Relaxed surfaces of LuCoC (P4/mmm)

Miller indices refer to the conventional cell with roughly a = 3.4 Å, c = 3.6 Å. A slab's termination, or an adsorbate's site, needn't be the most stable one. Unless it was free, the lattice is the bulk crystal's, which may come from another functional.

A (110) slab (10 C, 10 Co and 10 Lu atoms), relaxed in r2SCAN:
30
Lattice="4.8647 0 0 0 7.2342 0 0 0 24.9694" pbc="T T F"
C 2.432 0 7.587
C 2.432 3.617 7.587
Lu 0 0 7.698
Co 2.432 1.809 7.744
Lu 0 3.617 7.698
Co 2.432 5.426 7.744
C 0 0 10.043
Co 0 1.809 9.993
C 0 3.617 10.043
Co 0 5.426 9.993
Lu 2.432 0 10.06
Lu 2.432 3.617 10.06
Lu 0 0 12.485
C 2.432 0 12.485
Co 2.432 1.809 12.485
Lu 0 3.617 12.485
C 2.432 3.617 12.485
Co 2.432 5.426 12.485
C 0 0 14.927
Lu 2.432 0 14.909
C 0 3.617 14.927
Lu 2.432 3.617 14.909
Co 0 1.809 14.976
Co 0 5.426 14.976
Co 2.432 1.809 17.225
Co 2.432 5.426 17.225
Lu 0 0 17.271
Lu 0 3.617 17.271
C 2.432 0 17.382
C 2.432 3.617 17.382

A (210) slab (14 C, 14 Co and 14 Lu atoms), relaxed in r2SCAN:
42
Lattice="7.2342 0 0 3.6171 7.6917 0 0 0 26.0084" pbc="T T F"
Co 5.517 1.359 7.881
Lu 3.785 4.618 8.531
Lu 7.25 4.617 8.531
C 5.518 2.979 8.682
C 3.728 6.904 9.099
C 7.305 6.904 9.1
Co 9.134 6.916 9.106
Co 5.516 6.829 9.305
Lu 3.723 1.496 9.948
Lu 7.31 1.495 9.948
Co 5.516 3.745 10.586
Co 1.899 3.823 10.554
C 3.685 3.836 10.718
C 7.348 3.836 10.718
Lu 3.71 6.154 11.487
Lu 7.32 6.154 11.486
Co 1.898 0.747 12.237
C 3.709 0.776 12.231
Co 5.515 0.784 12.206
C 7.322 0.776 12.231
Lu 3.706 3.076 13.01
Lu 7.323 3.077 13.009
C 3.705 5.377 13.788
Co 5.515 5.406 13.783
C 7.326 5.377 13.788
Co 9.132 5.369 13.814
Lu 3.71 7.691 14.533
Lu 7.32 7.691 14.533
C 3.73 2.317 15.301
C 7.302 2.317 15.302
Co 1.899 2.409 15.433
Co 5.516 2.33 15.465
Lu 3.693 4.657 16.072
Lu 7.34 4.657 16.072
Co 5.516 7.016 16.714
C 3.728 6.94 16.921
C 7.305 6.941 16.919
Co 9.133 6.927 16.913
C 1.901 3.176 17.337
Lu 3.632 1.536 17.488
Lu 7.402 1.536 17.488
Co 9.135 4.795 18.139

A (211) slab (16 C, 16 Co and 16 Lu atoms, net moment 2.7 μB), relaxed in r2SCAN:
48
Lattice="4.9916 0 0 0.5012 12.1138 0 0 0 26.5651" pbc="T T F"
Lu 2.741 9.838 8.44
Co 2.546 0.532 8.545
Lu 2.601 4.091 8.458
C 1.511 11.832 8.729
Co 2.853 6.944 8.834
C 1.362 5.998 8.973
Co 5.079 11.04 9.41
C 2.588 1.992 9.456
Co 4.95 5.072 9.55
Lu 0.096 1.897 9.721
Lu 5.307 7.949 9.867
C 3.848 3.996 10.448
C 4.008 9.945 10.36
Co 2.582 2.826 11.115
Co 2.825 8.833 11.147
Lu 2.835 11.971 11.155
Lu 2.582 5.899 11.29
C 1.177 1.906 11.87
C 1.437 7.941 11.922
Co 4.795 0.96 12.528
Lu 5.261 9.985 12.525
Lu 5.012 3.92 12.575
Co 5.056 7.017 12.637
C 4.04 11.963 13.215
C 3.823 5.914 13.35
Co 2.807 10.859 13.928
Lu 2.35 1.842 13.99
Co 2.567 4.802 14.037
Lu 2.602 7.892 14.04
C 1.434 9.935 14.643
C 1.194 3.856 14.696
Lu 5.282 11.977 15.275
Lu 5.028 5.906 15.41
Co 5.039 9.043 15.418
Co 4.78 2.937 15.451
C 3.514 1.767 16.117
C 3.855 7.931 16.206
Lu 2.557 9.927 16.698
Lu 2.274 3.865 16.844
Co 2.412 0.691 17.015
C 4.775 3.771 17.109
Co 2.784 6.836 17.156
C 1.51 11.879 17.592
Co 5.01 10.932 17.731
C 1.361 6.044 17.836
Co 4.816 5.23 18.021
Lu 4.761 1.672 18.107
Lu 5.122 8.039 18.125
